Relaxed structures from a DFT study of these cases:
- a regular Si-Si bond with added F near the interface of SiO2 on Si(001)
- a regular Si-Si bond near the interface of SiO2 on Si(001)

They can include metastable forms and reference structures, such as a clean host or a free molecule. Learned potentials proposed many of the starting structures, and made any amorphous part.

A periodic cell (FH6O86Si166, charge -1), relaxed in r2SCAN:
259
Lattice="12.1738 0 0 0 12.1738 0 -0.3008 0.1299 29.8115" pbc="T T T"
O 5.975 6.072 0.09
Si 9.367 11.254 0.106
O 3.812 1.394 0.199
Si 2.464 8.953 0.403
Si 2.263 0.928 0.54
O 10.425 10.094 0.469
Si 4.488 5.556 0.638
Si 11.733 7.68 0.629
Si 7.122 10.573 0.622
Si 5.29 1.927 0.692
Si 11.912 3.912 0.728
Si 7.461 6.62 0.669
Si 9.564 3.289 0.888
O 9.892 0.318 0.991
Si 2.326 10.986 1.678
Si 3.52 7.345 1.819
Si 6.118 0.086 1.915
Si 1.12 2.439 1.948
Si 7.206 8.593 1.923
Si 10.913 9.435 1.917
Si 8.415 4.969 2.029
Si 12.106 5.872 1.98
Si 4.823 3.74 2.066
Si 9.67 1.397 2.209
Si 4.178 11.57 3.141
Si 5.326 8.02 3.232
Si 0.516 10.421 3.162
Si 2.922 3.146 3.316
Si 1.768 6.647 3.258
Si 9.043 9.092 3.321
Si 7.814 0.69 3.421
Si 11.584 1.786 3.447
Si 6.644 4.289 3.404
Si 10.249 5.557 3.382
Si 1.126 8.555 4.543
Si 3.548 1.224 4.562
Si 5.989 6.19 4.629
Si 4.754 9.815 4.622
Si 10.877 3.683 4.692
Si 2.366 4.925 4.723
Si 8.444 10.959 4.658
Si -0.047 12.113 4.722
Si 7.211 2.483 4.775
Si 9.654 7.346 4.756
Si 1.778 0.622 6.02
Si 5.343 1.838 6.011
Si 0.522 4.308 6.046
Si 4.208 5.535 6.035
Si 7.793 6.743 6.047
Si 11.523 7.97 6.021
Si 2.933 9.175 5.968
Si 6.598 10.374 6.007
Si 10.256 11.554 6.037
Si 9.062 3.072 6.074
Si 9.663 1.222 7.387
Si 1.139 2.463 7.372
Si 4.785 3.677 7.368
Si 8.419 4.913 7.398
Si -0.07 6.138 7.398
Si 3.574 7.372 7.365
Si 7.207 8.565 7.408
Si 10.878 9.759 7.416
Si 2.352 10.976 7.388
Si 5.982 12.196 7.378
Si 7.817 0.643 8.73
Si 11.461 1.871 8.749
Si 2.974 3.105 8.741
Si 10.241 5.553 8.735
Si 1.765 6.763 8.739
Si 6.601 4.275 8.752
Si 5.392 7.941 8.768
Si 9.04 9.158 8.775
Si 0.519 10.4 8.767
Si 4.174 11.575 8.754
Si -0.088 0.05 10.127
Si 3.559 1.24 10.099
Si 7.216 2.458 10.117
Si 10.817 3.733 10.093
Si 2.421 4.971 10.1
Si 6.005 6.099 10.135
Si 9.645 7.327 10.141
Si 1.118 8.56 10.101
Si 4.782 9.762 10.121
Si 8.426 11.006 10.105
F 1.076 2.637 10.292
Si 5.384 1.834 11.449
Si 0.615 4.141 11.368
Si 1.742 0.65 11.517
Si 9.03 3.111 11.473
Si 4.196 5.513 11.531
Si 7.828 6.684 11.511
Si 11.494 7.901 11.479
Si 2.951 9.124 11.453
Si 6.606 10.394 11.468
Si 10.254 11.614 11.464
Si 9.688 1.303 12.822
Si -0.003 6.018 12.755
Si 7.189 8.548 12.796
Si 10.834 9.753 12.775
Si 2.339 10.942 12.78
Si 5.996 12.221 12.839
Si 4.799 3.632 12.853
Si 8.444 4.87 12.933
Si 3.534 7.343 12.873
Si 1.199 2.471 12.979
Si 8.995 9.187 14.132
Si 0.503 10.31 14.102
Si 4.143 11.542 14.147
Si 7.837 0.744 14.164
Si 10.381 5.511 14.171
Si 1.715 6.682 14.242
Si 5.374 7.982 14.18
Si 11.49 1.893 14.25
Si 3.066 3.009 14.331
Si 6.572 4.225 14.284
Si 9.725 7.384 15.444
Si 8.373 11.062 15.444
Si -0.103 12.135 15.438
Si 5.976 6.163 15.502
Si 10.918 3.717 15.648
Si 2.509 4.899 15.616
Si 1.05 8.531 15.572
Si 4.78 9.78 15.575
Si 3.602 1.092 15.651
Si 7.156 2.391 15.752
Si 7.945 6.583 16.663
Si 10.28 11.423 16.739
Si 1.776 0.097 16.821
Si 2.827 9.349 16.833
Si 6.452 10.922 16.796
Si 8.89 3.555 16.898
Si 0.685 4.319 16.931
Si 11.249 8.452 16.9
Si 5.553 1.042 17.011
Si 4.306 5.581 17.033
O 8.282 5.059 17.168
O 10.714 9.94 17.285
O 2.321 10.816 17.347
O 0.407 5.775 17.613
H 4.797 4.363 17.749
H 10.031 0.137 17.908
O 7.842 7.615 17.928
O 1.265 0.759 18.224
O 1.042 3.351 18.207
O 3.067 8.43 18.189
O 6.903 10.16 18.199
O 9.234 3.094 18.441
O 11.35 7.839 18.417
Si 4.146 7.306 18.666
Si 11.716 6.338 18.849
Si 7.033 8.673 18.829
O 10.374 5.465 19.001
O 5.537 8.084 18.997
Si 1.589 2.093 19.055
Si 4.618 1.352 19.203
O 3.201 2.188 19.253
Si 9.671 4.145 19.601
O 4.348 12.026 19.815
O 3.712 6.721 20.149
O 5.62 2.149 20.206
O 0.424 6.313 20.186
O 7.841 8.804 20.224
O 8.402 4.637 20.447
O 0.795 1.985 20.467
O 10.76 3.418 20.515
H 2.144 11.011 20.58
O 6.065 5.717 20.805
Si 3.472 11.394 21.048
O 10.596 0.873 21.145
O 8.004 1.477 21.076
H 2.409 7.948 21.098
O 8.719 11.148 21.123
Si 11.542 2.2 21.193
Si 4.703 6.359 21.398
Si 6.555 2.035 21.517
Si 7.269 4.926 21.534
Si 8.127 9.7 21.537
Si 9.112 0.444 21.645
Si 0.542 6.928 21.668
O 4.213 10.1 21.681
O 1.727 8.018 21.776
O 6.735 3.519 22.139
O 11.325 7.643 22.06
O 3.351 0.35 22.207
O 5.073 7.702 22.21
O 3.999 5.248 22.336
O 6.729 9.828 22.329
O 9.206 9.043 22.527
O 5.869 1.075 22.64
O 0.774 5.66 22.649
Si 5.241 9.263 22.591
O 11.778 2.648 22.732
O 7.778 5.849 22.768
Si 4.341 1.135 23.207
O 3.902 2.685 23.17
O 9.97 4.576 23.204
Si 10.399 8.237 23.226
O 9.022 0.531 23.262
Si 3.875 4.231 23.587
Si 10.996 3.511 23.856
Si 8.955 5.655 23.862
O 9.742 7.041 24.11
Si 1.073 5.298 24.185
O 11.298 9.149 24.226
O 4.98 9.434 24.19
O 2.453 4.49 24.298
O 11.293 0.238 24.458
Si 9.841 0.933 24.586
O 4.249 0.453 24.681
O 10.086 2.521 24.749
O -0.098 4.319 24.749
O 5.042 4.508 24.683
O 1.138 6.663 25.03
O 1.696 11.996 24.956
O 4.804 7.052 25.123
O 8.383 5.112 25.263
Si 5.434 8.506 25.444
O 7.061 8.491 25.592
Si 0.22 12.162 25.602
Si 11.181 9.381 25.834
Si 3.087 12.277 25.755
O 9.056 0.441 25.885
Si 4.943 5.622 25.857
O 9.586 9.43 26.086
O -0.244 10.755 26.299
Si 1.118 7.377 26.478
O 2.262 8.522 26.494
O 0.314 1.324 26.556
O 11.864 8.138 26.637
Si 8.07 9.263 26.61
O 2.909 1.395 26.725
Si 7.746 5.074 26.741
O 6.277 5.748 26.747
O 3.311 11.003 26.719
O 3.669 5.261 26.762
O 7.449 10.749 26.802
O 4.819 8.972 26.873
O 7.452 3.551 27.174
Si 8.271 12.092 27.176
Si 3.324 9.478 27.251
Si 1.557 1.93 27.454
O 1.75 3.551 27.604
O 1.379 6.209 27.59
O 7.265 1.035 27.747
Si 2.473 5.009 27.811
O 8.731 5.874 27.752
O 8.168 8.468 28.01
O 9.322 11.723 28.346
Si 7.281 2.515 28.397
Si 8.737 7.151 28.789
O 3.019 9.385 28.836
O 1.268 1.211 28.877
H -0.163 4.281 29.129
O 5.886 2.614 29.229
H 6.043 10.488 29.184
O 8.559 2.797 29.337
O 3.158 5.155 29.271
O 10.269 7.426 29.312
O 0.669 8.46 29.801

A periodic cell (FH6O86Si166, charge +1), relaxed in r2SCAN:
259
Lattice="12.1738 0 0 0 12.1738 0 -0.3008 0.1299 29.8115" pbc="T T T"
O 5.984 6.052 0.091
Si 9.375 11.216 0.079
O 3.828 1.367 0.197
Si 2.481 8.934 0.391
Si 2.277 0.902 0.517
O 10.436 10.064 0.466
Si 4.496 5.533 0.623
Si 11.746 7.656 0.613
Si 7.129 10.521 0.588
Si 5.311 1.894 0.671
Si 11.923 3.886 0.716
Si 7.475 6.596 0.652
Si 9.574 3.26 0.875
O 9.883 0.28 0.977
Si 2.336 10.962 1.67
Si 3.536 7.323 1.815
Si 6.122 0.031 1.876
Si 1.134 2.409 1.927
Si 7.218 8.562 1.916
Si 10.924 9.407 1.908
Si 4.847 3.711 2.043
Si 8.428 4.944 2.016
Si 12.122 5.847 1.965
Si 9.671 1.36 2.188
Si 4.193 11.533 3.128
Si 1.78 6.622 3.247
Si 5.344 7.989 3.232
Si 0.528 10.394 3.152
Si 2.949 3.108 3.282
Si 9.053 9.067 3.312
Si 7.807 0.631 3.384
Si 11.599 1.741 3.413
Si 6.659 4.264 3.394
Si 10.265 5.53 3.362
Si 3.564 1.196 4.543
Si 1.137 8.531 4.538
Si 10.897 3.641 4.646
Si 6.011 6.161 4.639
Si 4.767 9.782 4.622
Si 7.191 2.416 4.722
Si 2.411 4.887 4.681
Si 9.667 7.317 4.737
Si 8.45 10.928 4.653
Si -0.037 12.084 4.712
Si 1.799 0.581 5.998
Si 5.342 1.816 6.01
Si 9.069 2.964 5.976
Si 0.572 4.24 5.979
Si 4.218 5.515 6.035
Si 11.521 7.949 6.009
Si 2.942 9.14 5.967
Si 6.609 10.347 6.009
Si 10.27 11.517 6.032
Si 7.83 6.719 6.053
Si 8.403 4.777 7.283
Si 0.019 6.09 7.304
Si 9.678 1.189 7.381
Si 1.175 2.423 7.353
Si 4.798 3.67 7.379
Si 3.574 7.343 7.376
Si 7.212 8.542 7.426
Si 10.892 9.735 7.431
Si 2.373 10.95 7.375
Si 5.991 12.182 7.375
Si 10.413 5.093 8.422
Si 7.808 0.689 8.726
Si 11.53 1.775 8.715
Si 2.975 3.07 8.736
Si 4.176 11.576 8.75
Si 6.621 4.288 8.761
Si 1.767 6.704 8.757
Si 5.383 7.954 8.777
Si 9.003 9.287 8.79
Si 0.548 10.376 8.755
F 9.748 6.388 9.389
Si 3.568 1.246 10.099
Si 7.225 2.487 10.123
Si 10.949 3.577 10.111
Si 2.398 4.889 10.115
Si 6.003 6.126 10.136
Si 1.129 8.541 10.089
Si 4.779 9.779 10.13
Si 8.401 11.101 10.138
Si -0.056 12.189 10.13
Si 9.489 7.735 10.471
Si 1.75 0.671 11.493
Si 5.386 1.866 11.46
Si 9.056 3.133 11.465
Si 0.585 4.288 11.473
Si 4.185 5.509 11.531
Si 11.526 7.993 11.544
Si 2.942 9.147 11.458
Si 6.585 10.435 11.49
Si 10.257 11.667 11.476
Si 7.721 6.758 11.645
Si 9.677 1.339 12.844
Si -0.045 6.102 12.832
Si 10.822 9.835 12.833
Si 2.326 10.975 12.788
Si 5.981 0.082 12.859
Si 1.187 2.497 12.906
Si 4.806 3.655 12.867
Si 8.451 4.895 12.944
Si 3.526 7.361 12.87
Si 7.12 8.632 12.893
Si 0.504 10.367 14.139
Si 7.824 0.775 14.182
Si 11.495 1.936 14.233
Si 10.351 5.535 14.22
Si 5.32 8.014 14.241
Si 8.977 9.233 14.173
Si 4.127 11.574 14.162
Si 3.048 3.029 14.306
Si 6.576 4.245 14.299
Si 1.73 6.709 14.267
Si 5.969 6.182 15.52
Si 9.715 7.426 15.468
Si 8.365 11.107 15.48
Si -0.107 12.197 15.456
Si 2.503 4.908 15.622
Si 1.044 8.563 15.582
Si 4.746 9.823 15.611
Si 3.582 1.122 15.658
Si 10.924 3.736 15.666
Si 7.148 2.416 15.774
Si 7.936 6.611 16.681
Si 1.762 0.137 16.847
Si 6.434 10.959 16.818
Si 10.279 11.473 16.765
Si 8.889 3.574 16.915
Si 11.247 8.486 16.919
Si 2.806 9.382 16.868
Si 5.534 1.078 17.025
Si 0.684 4.352 16.955
Si 4.297 5.589 17.047
O 8.287 5.084 17.153
O 10.735 9.985 17.275
O 2.274 10.843 17.364
O 0.404 5.821 17.599
H 4.779 4.36 17.745
H 10.041 0.176 17.941
O 7.839 7.652 17.93
O 1.253 0.809 18.235
O 1.042 3.394 18.227
O 3.045 8.44 18.2
O 6.887 10.187 18.206
O 9.244 3.119 18.446
O 11.344 7.869 18.425
Si 4.13 7.321 18.685
Si 7.02 8.699 18.843
Si 11.721 6.366 18.86
O 10.386 5.48 18.992
O 5.524 8.104 18.97
Si 1.588 2.135 19.082
Si 4.606 1.373 19.227
O 3.201 2.225 19.254
Si 9.682 4.168 19.617
O 4.323 12.04 19.801
O 5.625 2.158 20.208
O 0.445 6.34 20.18
O 3.712 6.728 20.156
O 7.825 8.824 20.231
O 8.404 4.663 20.44
O 0.802 2.015 20.488
O 10.774 3.44 20.519
H 2.141 11.006 20.589
O 6.063 5.723 20.799
O 10.599 0.889 21.129
O 8.008 1.484 21.062
H 2.413 7.985 21.133
O 8.726 11.157 21.123
Si 3.469 11.396 21.054
Si 11.541 2.215 21.209
Si 4.707 6.363 21.41
Si 6.565 2.042 21.521
Si 7.271 4.939 21.533
Si 9.118 0.456 21.64
Si 8.13 9.715 21.551
Si 0.548 6.937 21.678
O 4.226 10.106 21.673
O 1.723 8.037 21.801
O 6.746 3.528 22.134
O 11.319 7.635 22.051
O 3.358 0.357 22.204
O 5.08 7.711 22.205
O 4.003 5.253 22.343
O 6.734 9.843 22.343
O 9.211 9.046 22.524
O 5.877 1.077 22.637
O 0.783 5.661 22.644
Si 5.246 9.271 22.597
O 11.771 2.651 22.747
O 7.778 5.863 22.763
Si 4.35 1.137 23.208
O 3.91 2.685 23.164
O 9.962 4.572 23.206
Si 10.402 8.235 23.224
O 9.03 0.555 23.254
Si 3.876 4.228 23.591
Si 10.991 3.517 23.872
Si 8.953 5.66 23.859
O 9.744 7.042 24.11
Si 1.077 5.298 24.183
O 11.31 9.142 24.219
O 4.98 9.43 24.195
O 2.452 4.482 24.298
O 11.3 0.237 24.448
Si 9.851 0.936 24.583
O 4.258 0.448 24.678
O 5.045 4.5 24.686
O 10.092 2.523 24.771
O -0.101 4.333 24.753
O 1.153 6.665 25.026
O 1.705 11.988 24.953
O 4.809 7.042 25.127
O 8.377 5.114 25.256
Si 5.439 8.496 25.444
O 7.067 8.471 25.587
Si 0.226 12.155 25.591
Si 11.189 9.375 25.827
Si 3.095 12.27 25.75
O 9.061 0.423 25.873
Si 4.947 5.612 25.86
O 9.594 9.418 26.079
O -0.24 10.751 26.292
O 0.318 1.316 26.549
Si 1.123 7.372 26.475
O 2.268 8.516 26.504
O 11.87 8.134 26.637
Si 8.079 9.244 26.597
O 2.917 1.39 26.72
Si 7.746 5.057 26.732
O 3.32 11.001 26.723
O 3.673 5.252 26.767
O 6.278 5.729 26.76
O 7.453 10.727 26.799
O 4.83 8.964 26.875
O 7.463 3.528 27.159
Si 3.336 9.474 27.246
Si 8.283 12.067 27.159
Si 1.561 1.921 27.439
O 1.748 3.541 27.611
O 1.379 6.202 27.59
O 7.282 1.006 27.752
Si 2.471 5 27.803
O 8.738 5.844 27.753
O 8.184 8.449 28.003
O 9.337 11.689 28.329
Si 7.296 2.493 28.378
Si 8.75 7.13 28.769
O 3.038 9.377 28.84
O 1.278 1.194 28.866
H -0.153 4.255 29.119
O 5.905 2.591 29.22
H 6.045 10.411 29.16
O 8.571 2.782 29.327
O 3.154 5.143 29.273
O 10.279 7.397 29.311
O 0.686 8.438 29.804

A periodic cell (FH6O86Si166, charge +1), relaxed in r2SCAN:
259
Lattice="12.1738 0 0 0 12.1738 0 -0.3008 0.1299 29.8115" pbc="T T T"
O 0.968 8.332 0.001
O 5.972 6.074 0.097
Si 9.375 11.258 0.095
O 3.815 1.401 0.216
Si 2.464 8.955 0.386
Si 2.263 0.941 0.526
O 10.422 10.086 0.468
Si 4.482 5.56 0.621
Si 11.728 7.68 0.619
Si 7.125 10.581 0.609
Si 5.297 1.935 0.683
Si 11.908 3.92 0.72
Si 7.462 6.625 0.654
Si 9.557 3.29 0.882
O 9.906 0.307 1.002
Si 2.327 10.993 1.684
Si 3.52 7.35 1.823
Si 6.122 0.088 1.915
Si 1.113 2.449 1.948
Si 7.204 8.6 1.916
Si 10.907 9.438 1.916
Si 8.412 4.972 2.024
Si 12.104 5.875 1.989
Si 4.82 3.747 2.068
Si 9.671 1.395 2.205
Si 4.181 11.574 3.134
Si 5.327 8.024 3.225
Si 0.517 10.422 3.154
Si 2.921 3.148 3.31
Si 1.768 6.651 3.254
Si 9.04 9.091 3.315
Si 7.814 0.689 3.42
Si 11.582 1.792 3.446
Si 6.643 4.292 3.401
Si 10.244 5.558 3.379
Si 3.553 1.228 4.567
Si 5.984 6.191 4.632
Si 1.128 8.562 4.55
Si 4.757 9.819 4.624
Si 10.874 3.687 4.699
Si 2.36 4.925 4.727
Si 8.447 10.961 4.662
Si -0.045 12.117 4.722
Si 7.213 2.483 4.774
Si 9.649 7.348 4.757
Si 1.778 0.623 6.019
Si 5.345 1.842 6.013
Si 0.52 4.312 6.048
Si 4.205 5.534 6.032
Si 7.791 6.745 6.046
Si 11.52 7.973 6.016
Si 2.936 9.181 5.967
Si 6.598 10.377 6.005
Si 10.258 11.558 6.035
Si 9.061 3.075 6.075
Si 9.66 1.224 7.391
Si 1.135 2.464 7.378
Si 4.785 3.678 7.375
Si 8.416 4.916 7.4
Si -0.075 6.144 7.401
Si 3.574 7.375 7.365
Si 7.205 8.569 7.41
Si 10.88 9.762 7.416
Si 2.355 10.981 7.394
Si 5.984 12.2 7.38
Si 7.815 0.644 8.731
Si 11.456 1.873 8.749
Si 2.977 3.103 8.741
Si 10.242 5.556 8.734
Si 1.765 6.765 8.734
Si 6.605 4.275 8.754
Si 5.393 7.939 8.767
Si 9.039 9.163 8.77
Si 0.517 10.403 8.765
Si 4.173 11.581 8.755
Si -0.086 0.053 10.127
Si 3.558 1.241 10.107
Si 7.213 2.458 10.119
Si 10.804 3.737 10.093
Si 2.422 4.977 10.096
Si 6.008 6.099 10.133
Si 9.641 7.334 10.134
Si 1.121 8.563 10.095
Si 4.784 9.766 10.119
Si 8.429 11.01 10.103
F 1.066 2.654 10.294
Si 0.628 4.118 11.357
Si 1.741 0.64 11.52
Si 5.385 1.835 11.45
Si 9.029 3.108 11.474
Si 4.206 5.506 11.526
Si 7.832 6.684 11.51
Si 11.494 7.897 11.473
Si 2.95 9.12 11.452
Si 6.604 10.399 11.465
Si 10.25 11.619 11.462
Si -0.003 6.013 12.734
Si 9.689 1.303 12.823
Si 7.185 8.549 12.784
Si 10.837 9.755 12.76
Si 2.342 10.938 12.78
Si 5.998 12.222 12.839
Si 4.797 3.629 12.854
Si 8.439 4.868 12.927
Si 3.538 7.335 12.857
Si 1.203 2.466 12.983
Si 8.992 9.19 14.126
Si 0.497 10.306 14.104
Si 4.142 11.54 14.146
Si 7.837 0.745 14.164
Si 11.493 1.89 14.248
Si 10.388 5.5 14.168
Si 1.723 6.665 14.236
Si 5.375 7.979 14.183
Si 3.072 2.998 14.336
Si 6.578 4.221 14.286
Si 9.728 7.382 15.414
Si 8.37 11.059 15.437
Si -0.106 12.135 15.438
Si 5.973 6.156 15.493
Si 1.048 8.515 15.549
Si 10.924 3.713 15.647
Si 2.518 4.892 15.613
Si 4.78 9.779 15.566
Si 3.609 1.084 15.656
Si 7.154 2.387 15.754
Si 7.949 6.587 16.664
Si 10.275 11.422 16.741
Si 1.775 0.094 16.824
Si 2.824 9.337 16.834
Si 6.447 10.926 16.801
Si 8.894 3.553 16.9
Si 0.691 4.319 16.94
Si 11.245 8.444 16.903
Si 5.555 1.043 17.023
Si 4.316 5.572 17.04
O 8.287 5.062 17.14
O 10.719 9.934 17.262
O 2.308 10.802 17.329
O 0.413 5.779 17.605
H 4.805 4.34 17.73
H 10.023 0.127 17.913
O 7.853 7.627 17.912
O 1.268 0.756 18.22
O 1.043 3.343 18.2
O 3.068 8.411 18.173
O 6.908 10.161 18.19
O 9.229 3.094 18.436
O 11.34 7.828 18.408
Si 4.152 7.298 18.675
Si 7.039 8.675 18.831
Si 11.718 6.329 18.852
O 10.379 5.45 18.979
O 5.543 8.083 18.969
Si 1.59 2.089 19.061
Si 4.615 1.349 19.22
O 3.203 2.191 19.24
Si 9.674 4.139 19.606
O 4.336 12.02 19.806
O 3.72 6.718 20.149
O 5.623 2.146 20.208
O 0.427 6.315 20.182
O 7.845 8.803 20.219
O 8.405 4.641 20.439
O 0.798 1.978 20.467
O 10.77 3.411 20.503
H 2.139 11.009 20.585
O 6.069 5.716 20.799
O 10.598 0.868 21.138
O 8.008 1.477 21.068
H 2.419 7.952 21.11
O 8.717 11.147 21.113
Si 3.469 11.388 21.053
Si 11.544 2.192 21.196
Si 4.709 6.354 21.406
Si 6.563 2.034 21.521
Si 7.274 4.928 21.532
Si 8.131 9.701 21.538
Si 9.113 0.441 21.641
Si 0.546 6.928 21.671
O 4.215 10.093 21.673
O 1.725 8.024 21.774
O 6.741 3.521 22.135
O 11.326 7.638 22.056
O 3.359 0.35 22.205
O 5.075 7.699 22.208
O 4.003 5.243 22.336
O 6.73 9.825 22.323
O 9.211 9.044 22.521
O 5.875 1.074 22.641
O 0.785 5.657 22.643
Si 5.243 9.261 22.59
O 11.778 2.646 22.73
O 7.783 5.854 22.761
Si 4.348 1.134 23.209
O 3.906 2.683 23.171
O 9.974 4.579 23.196
Si 10.403 8.237 23.224
O 9.021 0.531 23.257
Si 3.877 4.227 23.591
Si 10.996 3.512 23.854
Si 8.96 5.658 23.855
O 9.745 7.044 24.11
Si 1.076 5.295 24.182
O 11.303 9.149 24.222
O 4.982 9.435 24.189
O 2.457 4.491 24.304
O 11.289 0.238 24.456
Si 9.838 0.936 24.581
O 4.253 0.452 24.682
O 10.083 2.524 24.745
O -0.095 4.319 24.745
O 5.045 4.506 24.686
O 1.138 6.663 25.027
O 1.696 12.003 24.954
O 4.807 7.052 25.127
O 8.386 5.114 25.256
Si 5.435 8.507 25.442
O 7.063 8.491 25.593
Si 0.218 12.163 25.596
Si 11.184 9.385 25.829
Si 3.087 12.282 25.752
O 9.048 0.448 25.881
Si 4.947 5.621 25.857
O 9.589 9.436 26.085
O -0.24 10.757 26.298
Si 1.115 7.38 26.47
O 2.26 8.525 26.493
O 0.31 1.325 26.555
O 11.863 8.142 26.638
Si 8.074 9.264 26.603
O 2.909 1.401 26.725
Si 7.749 5.071 26.729
O 3.307 11.012 26.725
O 3.677 5.263 26.771
O 6.281 5.743 26.752
O 7.451 10.747 26.814
O 4.82 8.977 26.872
O 7.461 3.546 27.167
Si 3.324 9.483 27.239
Si 8.272 12.093 27.17
Si 1.554 1.937 27.439
O 1.744 3.557 27.606
O 1.379 6.217 27.591
O 7.263 1.027 27.76
Si 2.469 5.014 27.801
O 8.734 5.863 27.753
O 8.175 8.469 28.008
O 9.329 11.734 28.344
Si 7.283 2.514 28.386
Si 8.738 7.148 28.771
O 3.02 9.387 28.834
O 1.269 1.227 28.875
H -0.155 4.29 29.127
O 5.89 2.623 29.229
H 6.034 10.496 29.18
O 8.556 2.795 29.34
O 3.146 5.159 29.274
O 10.267 7.416 29.317
